Relaxed crystal structures

Ti2CBi2 (P-3m1), relaxed in r2SCAN+rVV10:
{"group": "P-3m1", "cell": {"a": 3.248, "c": 10.805}, "sites": [["C", "1a", 0, 0, 0], ["Ti", "2d", "1/3", "2/3", 0.1006], ["Bi", "2d", "2/3", "1/3", 0.3236]]}

Ti2Tl2C (P-3m1), relaxed in r2SCAN+rVV10:
{"group": "P-3m1", "cell": {"a": 3.251, "c": 9.366}, "sites": [["C", "1a", 0, 0, 0], ["Ti", "2d", "1/3", "2/3", 0.1114], ["Tl", "2d", "2/3", "1/3", 0.3634]]}

Ti3Hg2B4 (P-3m1), relaxed in r2SCAN+rVV10:
{"group": "P-3m1", "cell": {"a": 3.062, "c": 13.393}, "sites": [["Ti", "1a", 0, 0, 0], ["Ti", "2c", 0, 0, 0.233], ["B", "2d", "1/3", "2/3", 0.1196], ["B", "2d", "2/3", "1/3", 0.1208], ["Hg", "2d", "1/3", "2/3", 0.4048]]}

Ti3Hg4B4 (P-3m1), relaxed in r2SCAN+rVV10:
{"group": "P-3m1", "cell": {"a": 3.088, "c": 18.456}, "sites": [["Ti", "1a", 0, 0, 0], ["Ti", "2c", 0, 0, 0.1678], ["B", "2d", "1/3", "2/3", 0.0865], ["B", "2d", "2/3", "1/3", 0.0872], ["Hg", "2d", "1/3", "2/3", 0.2918], ["Hg", "2d", "2/3", "1/3", 0.4295]]}

CsTi9B12Sb6 (P-31m), relaxed in r2SCAN+rVV10:
{"group": "P-31m", "cell": {"a": 5.374, "c": 17.518}, "sites": [["Cs", "1b", 0, 0, 0.5], ["Ti", "1a", 0, 0, 0], ["Ti", "2c", "1/3", "2/3", 0], ["Ti", "2e", 0, 0, 0.1778], ["Ti", "4h", "1/3", "2/3", 0.1777], ["B", "6k", 0.3333, 0, 0.0907], ["B", "6k", 0.6667, 0, 0.0918], ["Sb", "6k", 0.3359, 0, 0.3079]]}

CsTi9B12Sb6 (P-31m), relaxed in r2SCAN:
{"group": "P-31m", "cell": {"a": 5.386, "c": 17.648}, "sites": [["Cs", "1b", 0, 0, 0.5], ["Ti", "1a", 0, 0, 0], ["Ti", "2c", "1/3", "2/3", 0], ["Ti", "2e", 0, 0, 0.1766], ["Ti", "4h", "1/3", "2/3", 0.1765], ["B", "6k", 0.3333, 0, 0.0902], ["B", "6k", 0.6667, 0, 0.0912], ["Sb", "6k", 0.3354, 0, 0.3061]]}

CsTi15B24Sb6 (P-31m), relaxed in r2SCAN+rVV10:
{"group": "P-31m", "cell": {"a": 5.313, "c": 23.998}, "sites": [["Cs", "1b", 0, 0, 0.5], ["Ti", "1a", 0, 0, 0], ["Ti", "2c", "1/3", "2/3", 0], ["Ti", "2e", 0, 0, 0.1332], ["Ti", "4h", "1/3", "2/3", 0.1332], ["Ti", "2e", 0, 0, 0.2641], ["Ti", "4h", "1/3", "2/3", 0.2641], ["B", "6k", 0.3333, 0, 0.0666], ["B", "6k", 0.6667, 0, 0.0666], ["B", "6k", 0.3333, 0, 0.1998], ["B", "6k", 0.6667, 0, 0.2005], ["Sb", "6k", 0.3355, 0, 0.3596]]}

NaTi6B10Sb2 (P-3m1), relaxed in r2SCAN+rVV10:
{"group": "P-3m1", "cell": {"a": 3.078, "c": 25.568}, "sites": [["Na", "1b", 0, 0, 0.5], ["Ti", "2c", 0, 0, 0.0623], ["Ti", "2c", 0, 0, 0.1873], ["Ti", "2c", 0, 0, 0.3099], ["B", "2d", "1/3", "2/3", 0], ["B", "2d", "1/3", "2/3", 0.1248], ["B", "2d", "2/3", "1/3", 0.1248], ["B", "2d", "1/3", "2/3", 0.2496], ["B", "2d", "2/3", "1/3", 0.2502], ["Sb", "2d", "1/3", "2/3", 0.3974]]}

Na2Ti5B12 (R-3m), relaxed in r2SCAN+rVV10:
{"group": "R-3m", "cell": {"a": 3.037, "c": 70.534}, "sites": [["Ti", "3a", 0, 0, 0], ["Ti", "6c", 0, 0, 0.0455], ["Ti", "6c", 0, 0, 0.091], ["Na", "6c", 0, 0, 0.1423], ["B", "6c", 0, 0, 0.3561], ["B", "6c", 0, 0, 0.3106], ["B", "6c", 0, 0, 0.4016], ["B", "6c", 0, 0, 0.2651], ["B", "6c", 0, 0, 0.4465], ["B", "6c", 0, 0, 0.2202]]}

Li2Ti5B12 (R-3m), relaxed in r2SCAN+rVV10:
{"group": "R-3m", "cell": {"a": 3.024, "c": 65.484}, "sites": [["Ti", "3a", 0, 0, 0], ["Ti", "6c", 0, 0, 0.0491], ["Ti", "6c", 0, 0, 0.0982], ["Li", "6c", 0, 0, 0.1445], ["B", "6c", 0, 0, 0.3579], ["B", "6c", 0, 0, 0.3088], ["B", "6c", 0, 0, 0.407], ["B", "6c", 0, 0, 0.2597], ["B", "6c", 0, 0, 0.4556], ["B", "6c", 0, 0, 0.211]]}

Li3Ti8B18 (P-6m2), relaxed in r2SCAN+rVV10:
{"group": "P-6m2", "cell": {"a": 3.023, "c": 34.141}, "sites": [["Li", "1d", "1/3", "2/3", 0.5], ["Li", "2g", 0, 0, 0.4198], ["Ti", "2g", 0, 0, 0.0471], ["Ti", "2g", 0, 0, 0.1413], ["Ti", "2g", 0, 0, 0.2355], ["Ti", "2g", 0, 0, 0.3297], ["B", "1c", "1/3", "2/3", 0], ["B", "1e", "2/3", "1/3", 0], ["B", "2h", "1/3", "2/3", 0.0942], ["B", "2i", "2/3", "1/3", 0.0942], ["B", "2h", "1/3", "2/3", 0.1884], ["B", "2i", "2/3", "1/3", 0.1884], ["B", "2h", "1/3", "2/3", 0.2826], ["B", "2i", "2/3", "1/3", 0.2826], ["B", "2h", "1/3", "2/3", 0.3759], ["B", "2i", "2/3", "1/3", 0.3759]]}

Na3Ti8B18 (P-6m2), relaxed in r2SCAN+rVV10:
{"group": "P-6m2", "cell": {"a": 3.037, "c": 36.309}, "sites": [["Na", "1d", "1/3", "2/3", 0.5], ["Na", "2g", 0, 0, 0.4089], ["Ti", "2g", 0, 0, 0.0442], ["Ti", "2g", 0, 0, 0.1325], ["Ti", "2g", 0, 0, 0.221], ["Ti", "2g", 0, 0, 0.3093], ["B", "1c", "1/3", "2/3", 0], ["B", "1e", "2/3", "1/3", 0], ["B", "2h", "1/3", "2/3", 0.0883], ["B", "2i", "2/3", "1/3", 0.0883], ["B", "2h", "1/3", "2/3", 0.1767], ["B", "2i", "2/3", "1/3", 0.1767], ["B", "2h", "1/3", "2/3", 0.2651], ["B", "2i", "2/3", "1/3", 0.2651], ["B", "2h", "1/3", "2/3", 0.3524], ["B", "2i", "2/3", "1/3", 0.3524]]}

Na3Ti8B18 (P-6m2), relaxed in r2SCAN+rVV10:
{"group": "P-6m2", "cell": {"a": 3.036, "c": 72.658}, "sites": [["Na", "1a", 0, 0, 0], ["Na", "1b", 0, 0, 0.5], ["Na", "2g", 0, 0, 0.4101], ["Na", "2h", "1/3", "2/3", 0.4554], ["Ti", "2g", 0, 0, 0.0511], ["Ti", "2g", 0, 0, 0.0953], ["Ti", "2g", 0, 0, 0.1395], ["Ti", "2g", 0, 0, 0.1836], ["Ti", "2g", 0, 0, 0.2278], ["Ti", "2g", 0, 0, 0.2719], ["Ti", "2g", 0, 0, 0.3162], ["Ti", "2g", 0, 0, 0.3603], ["B", "2h", "1/3", "2/3", 0.0296], ["B", "2i", "2/3", "1/3", 0.0296], ["B", "2h", "1/3", "2/3", 0.0732], ["B", "2i", "2/3", "1/3", 0.0732], ["B", "2h", "1/3", "2/3", 0.1174], ["B", "2i", "2/3", "1/3", 0.1174], ["B", "2h", "1/3", "2/3", 0.1615], ["B", "2i", "2/3", "1/3", 0.1615], ["B", "2h", "1/3", "2/3", 0.2057], ["B", "2i", "2/3", "1/3", 0.2057], ["B", "2h", "1/3", "2/3", 0.2499], ["B", "2i", "2/3", "1/3", 0.2499], ["B", "2h", "1/3", "2/3", 0.294], ["B", "2i", "2/3", "1/3", 0.294], ["B", "2h", "1/3", "2/3", 0.3382], ["B", "2i", "2/3", "1/3", 0.3382], ["B", "2h", "1/3", "2/3", 0.3819], ["B", "2i", "2/3", "1/3", 0.3819]]}

Na3Ti8B18 (R-3m), relaxed in r2SCAN+rVV10:
{"group": "R-3m", "cell": {"a": 3.036, "c": 109.096}, "sites": [["Na", "3b", 0, 0, 0.5], ["Na", "6c", 0, 0, 0.1361], ["Ti", "6c", 0, 0, 0.0147], ["Ti", "6c", 0, 0, 0.0441], ["Ti", "6c", 0, 0, 0.0736], ["Ti", "6c", 0, 0, 0.1029], ["B", "6c", 0, 0, 0.3333], ["B", "6c", 0, 0, 0.3627], ["B", "6c", 0, 0, 0.3039], ["B", "6c", 0, 0, 0.3922], ["B", "6c", 0, 0, 0.2745], ["B", "6c", 0, 0, 0.4216], ["B", "6c", 0, 0, 0.2451], ["B", "6c", 0, 0, 0.4506], ["B", "6c", 0, 0, 0.216]]}
